Relaxed crystal structures

RbPbBrCl2 (P4/mbm), relaxed in r2SCAN+rVV10:
{"group": "P4/mbm", "cell": {"a": 7.617, "c": 5.952}, "sites": [["Rb", "2c", 0, 0.5, 0.5], ["Pb", "2a", 0, 0, 0], ["Br", "2b", 0, 0, 0.5], ["Cl", "4g", 0.166, 0.666, 0]]}

RbSnICl2 (Pnma), relaxed in r2SCAN+rVV10:
{"group": "Pnma", "cell": {"a": 7.653, "b": 12.187, "c": 7.721}, "sites": [["Rb", "4c", 0.0249, 0.25, 0.9286], ["Sn", "4b", 0, 0, 0.5], ["I", "4c", 0.497, 0.25, 0.0977], ["Cl", "8d", 0.27, 0.0537, 0.7305]]}

RbSnICl2 (Pnma), relaxed in r2SCAN+rVV10:
{"group": "Pnma", "cell": {"a": 11.608, "b": 7.147, "c": 8.223}, "sites": [["Rb", "4c", 0.1106, 0.25, 0.2097], ["Sn", "4c", 0.1676, 0.25, 0.6767], ["I", "4c", 0.4154, 0.25, 0.9078], ["Cl", "8d", 0.1347, 0.508, 0.8767]]}

Rb3Cu2Ti2Cl13 (Pmm2), relaxed in r2SCAN+rVV10:
{"group": "Pmm2", "cell": {"a": 6.954, "b": 7.22, "c": 9.892}, "sites": [["Rb", "1a", 0, 0, 0], ["Rb", "1a", 0, 0, 0.4827], ["Rb", "1d", 0.5, 0.5, 0.0174], ["Cu", "2h", 0.5, 0.2797, 0.6093], ["Ti", "1c", 0.5, 0, 0.2294], ["Ti", "1b", 0, 0.5, 0.7408], ["Cl", "1c", 0.5, 0, -0.0043], ["Cl", "1c", 0.5, 0, 0.4864], ["Cl", "1b", 0, 0.5, 0.9805], ["Cl", "1d", 0.5, 0.5, 0.459], ["Cl", "1b", 0, 0.5, 0.5133], ["Cl", "4i", 0.2397, 0.2614, 0.7507], ["Cl", "4i", 0.2615, 0.2256, 0.2385]]}

Rb3Cu2Sn2Cl13 (Pmm2), relaxed in r2SCAN+rVV10:
{"group": "Pmm2", "cell": {"a": 7.087, "b": 7.261, "c": 10.115}, "sites": [["Rb", "1a", 0, 0, 0], ["Rb", "1a", 0, 0, 0.4764], ["Rb", "1d", 0.5, 0.5, 0.0155], ["Cu", "2h", 0.5, 0.2904, 0.6119], ["Sn", "1c", 0.5, 0, 0.2326], ["Sn", "1b", 0, 0.5, 0.7363], ["Cl", "1c", 0.5, 0, -0.0095], ["Cl", "1c", 0.5, 0, 0.4884], ["Cl", "1b", 0, 0.5, 0.9797], ["Cl", "1d", 0.5, 0.5, 0.4575], ["Cl", "1b", 0, 0.5, 0.5016], ["Cl", "4i", 0.2453, 0.2505, 0.7475], ["Cl", "4i", 0.2535, 0.2326, 0.2344]]}

Rb3Cu2Ge2Cl13 (Pmm2), relaxed in r2SCAN+rVV10:
{"group": "Pmm2", "cell": {"a": 6.912, "b": 7.196, "c": 9.958}, "sites": [["Rb", "1a", 0, 0, 0], ["Rb", "1a", 0, 0, 0.4871], ["Rb", "1d", 0.5, 0.5, 0.0162], ["Cu", "2h", 0.5, 0.2841, 0.6127], ["Ge", "1c", 0.5, 0, 0.2283], ["Ge", "1b", 0, 0.5, 0.7432], ["Cl", "1c", 0.5, 0, -0.0003], ["Cl", "1c", 0.5, 0, 0.49], ["Cl", "1b", 0, 0.5, 0.9799], ["Cl", "1d", 0.5, 0.5, 0.4588], ["Cl", "1b", 0, 0.5, 0.5191], ["Cl", "4i", 0.2408, 0.2602, 0.7531], ["Cl", "4i", 0.2645, 0.2218, 0.2388]]}

Rb3Cu2Ge2Cl13 (Cm), relaxed in r2SCAN+rVV10:
{"group": "Cm", "cell": {"a": 12, "b": 7.01, "c": 11.922, "beta": 99.51}, "sites": [["Rb", "2a", 0.875, 0, 0.625], ["Rb", "2a", 0.5862, 0, 0.8656], ["Rb", "2a", 0.3207, 0, 0.1403], ["Cu", "2a", 0.2061, 0, 0.5371], ["Cu", "2a", 0.9787, 0, 0.2963], ["Ge", "2a", -0.0416, 0, -0.0078], ["Ge", "2a", 0.5298, 0, 0.4936], ["Cl", "2a", 0.1658, 0, 0.3492], ["Cl", "2a", 0.8426, 0, 0.1404], ["Cl", "2a", 0.0729, 0, 0.8579], ["Cl", "4b", 0.064, 0.2359, 0.0927], ["Cl", "4b", 0.8418, 0.2304, 0.896], ["Cl", "2a", 0.3864, 0, 0.6306], ["Cl", "2a", 0.6606, 0, 0.3842], ["Cl", "4b", 0.6265, 0.2395, 0.619], ["Cl", "4b", 0.4194, 0.2373, 0.3936]]}
